Relaxed crystal structures

Sc2RuGa8 (P4/mmm), relaxed in r2SCAN:
{"group": "P4/mmm", "cell": {"a": 4.135, "c": 10.842}, "sites": [["Sc", "2g", 0, 0, 0.3131], ["Ru", "1a", 0, 0, 0], ["Ga", "2e", 0, 0.5, 0.5], ["Ga", "2h", 0.5, 0.5, 0.3096], ["Ga", "4i", 0, 0.5, 0.1285]]}

Y2RhGa8 (P4/mmm), relaxed in r2SCAN:
{"group": "P4/mmm", "cell": {"a": 4.274, "c": 11.07}, "sites": [["Y", "2g", 0, 0, 0.3089], ["Rh", "1a", 0, 0, 0], ["Ga", "2e", 0, 0.5, 0.5], ["Ga", "2h", 0.5, 0.5, 0.3028], ["Ga", "4i", 0, 0.5, 0.1213]]}

Ho2PtGa8 (P4/mmm), relaxed in r2SCAN:
{"group": "P4/mmm", "cell": {"a": 4.299, "c": 10.979}, "sites": [["Ho", "2g", 0, 0, 0.3115], ["Pt", "1a", 0, 0, 0], ["Ga", "2e", 0, 0.5, 0.5], ["Ga", "2h", 0.5, 0.5, 0.3042], ["Ga", "4i", 0, 0.5, 0.1274]]}

Er2FeGa8 (P4/mmm), relaxed in r2SCAN:
{"group": "P4/mmm", "cell": {"a": 4.191, "c": 11.03}, "sites": [["Er", "2g", 0, 0, 0.3081], ["Fe", "1a", 0, 0, 0], ["Ga", "2e", 0, 0.5, 0.5], ["Ga", "2h", 0.5, 0.5, 0.3066], ["Ga", "4i", 0, 0.5, 0.1183]]}

Lu2IrGa8 (P4/mmm), relaxed in r2SCAN:
{"group": "P4/mmm", "cell": {"a": 4.238, "c": 10.917}, "sites": [["Lu", "2g", 0, 0, 0.31], ["Ir", "1a", 0, 0, 0], ["Ga", "2e", 0, 0.5, 0.5], ["Ga", "2h", 0.5, 0.5, 0.3065], ["Ga", "4i", 0, 0.5, 0.1253]]}

Zr2IrGa8 (P4/mmm), relaxed in r2SCAN:
{"group": "P4/mmm", "cell": {"a": 4.19, "c": 10.704}, "sites": [["Zr", "2g", 0, 0, 0.3138], ["Ir", "1a", 0, 0, 0], ["Ga", "2e", 0, 0.5, 0.5], ["Ga", "2h", 0.5, 0.5, 0.3113], ["Ga", "4i", 0, 0.5, 0.1285]]}

Sc2IrGa8 (P4/mmm), relaxed in r2SCAN:
{"group": "P4/mmm", "cell": {"a": 4.164, "c": 10.766}, "sites": [["Sc", "2g", 0, 0, 0.3124], ["Ir", "1a", 0, 0, 0], ["Ga", "2e", 0, 0.5, 0.5], ["Ga", "2h", 0.5, 0.5, 0.3083], ["Ga", "4i", 0, 0.5, 0.1299]]}

Sc2RhGa8 (P4/mmm), relaxed in r2SCAN:
{"group": "P4/mmm", "cell": {"a": 4.145, "c": 10.767}, "sites": [["Sc", "2g", 0, 0, 0.3133], ["Rh", "1a", 0, 0, 0], ["Ga", "2e", 0, 0.5, 0.5], ["Ga", "2h", 0.5, 0.5, 0.3077], ["Ga", "4i", 0, 0.5, 0.1296]]}

Sm2CoGa8 (P4/mmm), relaxed in r2SCAN:
{"group": "P4/mmm", "cell": {"a": 4.246, "c": 11.171}, "sites": [["Sm", "2g", 0, 0, 0.3044], ["Co", "1a", 0, 0, 0], ["Ga", "2e", 0, 0.5, 0.5], ["Ga", "2h", 0.5, 0.5, 0.3004], ["Ga", "4i", 0, 0.5, 0.1135]]}

Y2CoGa8 (P4/mmm), relaxed in r2SCAN:
{"group": "P4/mmm", "cell": {"a": 4.203, "c": 11.028}, "sites": [["Y", "2g", 0, 0, 0.3053], ["Co", "1a", 0, 0, 0], ["Ga", "2e", 0, 0.5, 0.5], ["Ga", "2h", 0.5, 0.5, 0.3001], ["Ga", "4i", 0, 0.5, 0.1151]]}
